Relaxed structures: P63/mmc Ti2AlC(0001) on I4/mmm Mn2Au(110)

7 cells of Ti2AlC(0001) on 3 of Mn2Au(110), with [1-540] along [3-3-1]; the film is strained by +4.7% and +0.3% in the plane and −1.1% along its normal. The learned potential PET-MAD placed the film on the substrate, for up to three pairs of terminations. DFT then relaxed up to 6 Å on each side of the interface, with the rest of the substrate held and the rest of the film rigid, and the same atoms of each slab alone.

The interface (14 Al, 15 Au, 14 C, 30 Mn and 28 Ti atoms), relaxed in r2SCAN+rVV10:
101
Lattice="-7.0134 -4.2267 0 7.0134 -4.2267 0 0 0 36" pbc="T T F"
Mn -2.338 -7.027 6.539
Mn 2.338 -7.027 6.539
Mn 0 -5.653 6.539
Au -2.338 -4.227 6.539
Au 2.338 -4.227 6.539
Mn 0 -2.801 6.539
Mn -2.338 -1.426 6.539
Mn 2.338 -1.426 6.539
Au 0 0 6.539
Mn 0 -7.027 8.877
Mn -2.338 -5.653 8.877
Mn 2.338 -5.653 8.877
Au -4.676 -4.227 8.877
Au 0 -4.227 8.877
Au 4.676 -4.227 8.877
Mn -2.338 -2.801 8.877
Mn 2.338 -2.801 8.877
Mn 0 -1.426 8.877
Mn -2.338 -7.027 11.215
Mn 2.338 -7.027 11.215
Mn 0 -5.653 11.215
Au -2.338 -4.227 11.215
Au 2.338 -4.227 11.215
Mn 0 -2.801 11.215
Mn -2.338 -1.426 11.215
Mn 2.338 -1.426 11.215
Au 0 0 11.215
Au 0.002 -4.247 13.518
Au 4.658 -4.203 13.499
Mn -2.338 -2.825 13.508
Mn -0.005 -7.063 13.584
Mn -2.333 -5.644 13.567
Mn 2.322 -5.631 13.556
Au -4.676 -4.231 13.566
Mn 2.327 -2.807 13.57
Mn -0.001 -1.425 13.554
Mn -2.298 -1.443 15.675
Mn -0.063 -2.938 15.839
Mn -2.272 -7.042 15.877
Mn 2.232 -6.929 15.85
Mn -0.061 -5.635 15.874
Au -2.561 -4.193 15.948
Mn 2.267 -1.468 15.916
Au 2.444 -4.199 16.05
Au 0.014 -0.097 16.061
Ti 4.376 -5.604 18.331
Ti 1.386 -5.007 18.346
Ti -1.555 -4.416 18.333
Ti -4.61 -3.877 18.346
Ti 3.39 -2.582 18.331
Ti 0.443 -1.957 18.34
Ti -0.609 -7.384 18.353
C 2.731 -6.239 19.426
C 4.732 -3.803 19.44
C -1.267 -2.579 19.418
C -0.262 -5.609 19.492
C -3.256 -5.011 19.458
C -6.287 -4.4 19.473
C 1.735 -3.198 19.466
Ti 1.076 -6.825 20.592
Ti -1.944 -6.22 20.592
Ti 3.065 -4.407 20.58
Ti 0.059 -3.786 20.591
Ti -2.934 -3.2 20.571
Ti 2.076 -1.392 20.606
Ti -0.946 -0.783 20.577
Al -0.618 -7.461 22.842
Al 4.392 -5.65 22.842
Al 1.386 -5.046 22.842
Al -1.62 -4.442 22.842
Al -4.625 -3.838 22.842
Al 3.39 -2.631 22.842
Al 0.384 -2.027 22.842
Ti 1.061 -6.845 25.063
Ti -1.945 -6.241 25.063
Ti 3.065 -4.429 25.063
Ti 0.059 -3.826 25.063
Ti -2.947 -3.222 25.063
Ti 2.063 -1.41 25.063
Ti -0.943 -0.806 25.063
C 2.732 -6.24 26.194
C -0.274 -5.636 26.194
C -3.279 -5.032 26.194
C -6.285 -4.428 26.194
C 4.736 -3.825 26.194
C 1.73 -3.221 26.194
C -1.276 -2.617 26.194
Ti -0.605 -7.447 27.335
Ti 4.404 -5.635 27.335
Ti 1.399 -5.032 27.335
Ti -1.607 -4.428 27.335
Ti -4.613 -3.824 27.335
Ti 3.402 -2.616 27.335
Ti 0.397 -2.012 27.335
Al 1.082 -6.824 29.54
Al -1.924 -6.22 29.54
Al 3.086 -4.409 29.54
Al 0.08 -3.805 29.54
Al -2.926 -3.201 29.54
Al 2.084 -1.39 29.54
Al -0.922 -0.786 29.54

The strained slab of P63/mmc Ti2AlC(0001) alone (14 Al, 14 C and 28 Ti atoms), relaxed in r2SCAN+rVV10:
56
Lattice="-7.0134 -4.2267 0 7.0134 -4.2267 0 0 0 25.6" pbc="T T F"
Ti -0.609 -7.415 7.196
Ti 4.4 -5.604 7.196
Ti 1.395 -5 7.196
Ti -1.611 -4.396 7.196
Ti -4.617 -3.792 7.196
Ti 3.398 -2.585 7.196
Ti 0.393 -1.981 7.196
C 2.727 -6.213 8.275
C -0.279 -5.609 8.275
C -3.285 -5.005 8.275
C -6.291 -4.401 8.275
C 4.73 -3.797 8.275
C 1.725 -3.194 8.275
C -1.281 -2.59 8.275
Ti 1.057 -6.817 9.438
Ti -1.949 -6.214 9.438
Ti 3.061 -4.402 9.438
Ti 0.055 -3.798 9.438
Ti -2.951 -3.195 9.438
Ti 2.059 -1.383 9.438
Ti -0.947 -0.779 9.438
Al -0.628 -7.451 11.68
Al 4.381 -5.639 11.68
Al 1.376 -5.035 11.68
Al -1.63 -4.432 11.68
Al -4.636 -3.828 11.68
Al 3.379 -2.62 11.68
Al 0.374 -2.017 11.68
Ti 1.05 -6.835 13.9
Ti -1.956 -6.231 13.9
Ti 3.054 -4.419 13.9
Ti 0.048 -3.815 13.9
Ti -2.957 -3.212 13.9
Ti 2.052 -1.4 13.9
Ti -0.954 -0.796 13.9
C 2.722 -6.23 15.031
C -0.284 -5.626 15.031
C -3.29 -5.022 15.031
C -6.296 -4.418 15.031
C 4.725 -3.814 15.031
C 1.72 -3.211 15.031
C -1.286 -2.607 15.031
Ti -0.616 -7.436 16.173
Ti 4.394 -5.625 16.173
Ti 1.388 -5.021 16.173
Ti -1.618 -4.417 16.173
Ti -4.624 -3.814 16.173
Ti 3.392 -2.606 16.173
Ti 0.386 -2.002 16.173
Al 1.071 -6.814 18.378
Al -1.934 -6.21 18.378
Al 3.075 -4.399 18.378
Al 0.07 -3.795 18.378
Al -2.936 -3.191 18.378
Al 2.073 -1.38 18.378
Al -0.932 -0.776 18.378

The interface (14 Al, 15 Au, 14 C, 30 Mn and 28 Ti atoms), relaxed in r2SCAN+rVV10:
101
Lattice="-7.0134 -4.2267 0 7.0134 -4.2267 0 0 0 35.84" pbc="T T F"
Mn -2.338 -7.027 6.569
Mn 2.338 -7.027 6.569
Mn 0 -5.653 6.569
Au -2.338 -4.227 6.569
Au 2.338 -4.227 6.569
Mn 0 -2.801 6.569
Mn -2.338 -1.426 6.569
Mn 2.338 -1.426 6.569
Au 0 0 6.569
Mn 0 -7.027 8.906
Mn -2.338 -5.653 8.906
Mn 2.338 -5.653 8.906
Au -4.676 -4.227 8.906
Au 0 -4.227 8.906
Au 4.676 -4.227 8.906
Mn -2.338 -2.801 8.906
Mn 2.338 -2.801 8.906
Mn 0 -1.426 8.906
Mn -2.338 -7.027 11.244
Mn 2.338 -7.027 11.244
Mn 0 -5.653 11.244
Au -2.338 -4.227 11.244
Au 2.338 -4.227 11.244
Mn 0 -2.801 11.244
Mn -2.338 -1.426 11.244
Mn 2.338 -1.426 11.244
Au 0 0 11.244
Au 0.003 -4.223 13.536
Mn 0.011 -7.039 13.577
Mn -2.328 -5.647 13.56
Mn 2.34 -5.617 13.606
Au -4.66 -4.218 13.59
Au 4.687 -4.234 13.57
Mn -2.329 -2.803 13.575
Mn 2.346 -2.821 13.629
Mn 0.016 -1.416 13.604
Mn -0.023 -5.634 15.848
Mn -2.326 -6.985 15.855
Mn 2.352 -6.963 15.895
Au -2.398 -4.251 15.944
Mn 0.034 -2.897 15.887
Mn -2.219 -1.443 15.896
Mn 2.307 -1.404 15.917
Au 0.015 -8.418 16.009
Au 2.43 -4.221 16.141
Al -0.774 -7.055 18.102
Al -1.617 -3.271 18.144
Al 3.458 -5.484 18.236
Al 0.843 -4.576 18.195
Al -4.276 -4.056 18.18
Al 3.213 -2.604 18.201
Al 0.392 -1.416 18.157
Ti 0.881 -6.462 20.362
Ti -2.169 -5.835 20.357
Ti -5.142 -5.303 20.447
Ti 5.835 -4.669 20.368
Ti 2.804 -4.066 20.473
Ti -0.136 -3.393 20.451
Ti -3.166 -2.852 20.453
C -0.483 -5.261 21.497
C -6.506 -4.054 21.505
C 4.526 -3.438 21.509
C 2.509 -5.876 21.576
C -3.483 -4.667 21.562
C 1.515 -2.841 21.596
C -1.492 -2.224 21.554
Ti -0.816 -7.064 22.628
Ti 4.196 -5.25 22.673
Ti 1.164 -4.671 22.685
Ti -1.81 -4.062 22.665
Ti -4.842 -3.456 22.667
Ti 3.212 -2.245 22.681
Ti 0.176 -1.613 22.68
Al 0.871 -6.439 24.929
Al -2.135 -5.835 24.929
Al -5.141 -5.231 24.929
Al 5.88 -4.627 24.929
Al 2.875 -4.024 24.929
Al -0.131 -3.42 24.929
Al -3.137 -2.816 24.929
Ti -0.807 -7.059 27.157
Ti 4.202 -5.248 27.157
Ti 1.197 -4.644 27.157
Ti -1.809 -4.04 27.157
Ti -4.815 -3.436 27.157
Ti 3.201 -2.229 27.157
Ti 0.195 -1.625 27.157
C 2.531 -5.852 28.299
C -0.475 -5.248 28.299
C -3.48 -4.644 28.299
C -6.486 -4.04 28.299
C 4.535 -3.437 28.299
C 1.529 -2.833 28.299
C -1.477 -2.229 28.299
Ti 0.858 -6.457 29.387
Ti -2.147 -5.854 29.387
Ti -5.153 -5.25 29.387
Ti 5.868 -4.646 29.387
Ti 2.862 -4.042 29.387
Ti -0.144 -3.438 29.387
Ti -3.149 -2.834 29.387

The strained slab of P63/mmc Ti2AlC(0001) alone (14 Al, 14 C and 28 Ti atoms), relaxed in r2SCAN+rVV10:
56
Lattice="-7.0134 -4.2267 0 7.0134 -4.2267 0 0 0 25.6" pbc="T T F"
Al -0.808 -7.096 7.204
Al 4.201 -5.284 7.204
Al 1.195 -4.68 7.204
Al -1.81 -4.076 7.204
Al -4.816 -3.473 7.204
Al 3.199 -2.265 7.204
Al 0.194 -1.661 7.204
Ti 0.865 -6.47 9.388
Ti -2.141 -5.866 9.388
Ti -5.147 -5.263 9.388
Ti 5.875 -4.659 9.388
Ti 2.869 -4.055 9.388
Ti -0.137 -3.451 9.388
Ti -3.143 -2.847 9.388
C 2.54 -5.867 10.536
C -0.466 -5.263 10.536
C -3.471 -4.66 10.536
C -6.477 -4.056 10.536
C 4.544 -3.452 10.536
C 1.538 -2.848 10.536
C -1.467 -2.244 10.536
Ti -0.794 -7.074 11.652
Ti 4.215 -5.262 11.652
Ti 1.209 -4.659 11.652
Ti -1.796 -4.055 11.652
Ti -4.802 -3.451 11.652
Ti 3.213 -2.243 11.652
Ti 0.208 -1.64 11.652
Al 0.89 -6.446 13.92
Al -2.116 -5.842 13.92
Al -5.122 -5.238 13.92
Al 5.899 -4.634 13.92
Al 2.894 -4.03 13.92
Al -0.112 -3.427 13.92
Al -3.118 -2.823 13.92
Ti -0.788 -7.066 16.147
Ti 4.221 -5.255 16.147
Ti 1.216 -4.651 16.147
Ti -1.79 -4.047 16.147
Ti -4.796 -3.443 16.147
Ti 3.22 -2.236 16.147
Ti 0.214 -1.632 16.147
C 2.55 -5.859 17.289
C -0.456 -5.255 17.289
C -3.462 -4.651 17.289
C -6.467 -4.047 17.289
C 4.554 -3.444 17.289
C 1.548 -2.84 17.289
C -1.458 -2.236 17.289
Ti 0.877 -6.464 18.377
Ti -2.128 -5.86 18.377
Ti -5.134 -5.257 18.377
Ti 5.887 -4.653 18.377
Ti 2.881 -4.049 18.377
Ti -0.125 -3.445 18.377
Ti -3.13 -2.841 18.377
